Relaxed point defects in ZrOsP (P-62m)

Each is one defect in a periodic cell, named by the atoms that it adds and removes. Nearby atoms may have rearranged, and its site needn't be the most stable one. Unless it was free, the lattice is the bulk crystal's, which may come from another functional.

One interstitial H atom (HOs6P6Zr6), relaxed in r2SCAN with the lattice free:
19
Lattice="3.2477 5.5008 0.0756 3.2476 -5.5008 0.0756 -0.1828 0 -7.8767" pbc="T T T"
Os 4.641 -0.053 -6.114
P 2.992 -1.899 -5.952
P 2.992 1.794 -5.951
Os 3.809 -4.2 -5.764
Os 3.809 4.095 -5.764
H 4.578 -0.053 -4.45
Zr 5.028 -2.325 -3.894
P 0.075 -0.053 -3.855
Zr 2.615 -0.053 -3.948
Zr 5.028 2.22 -3.894
Os 4.786 -0.053 -2.119
P 3.144 -1.886 -1.965
P 3.144 1.781 -1.965
Os 3.943 -4.187 -1.824
Os 3.943 4.081 -1.824
Zr 5.076 -2.319 0.028
P 0.043 -0.053 -0.004
Zr 2.666 -0.053 -0.039
Zr 5.076 2.213 0.028
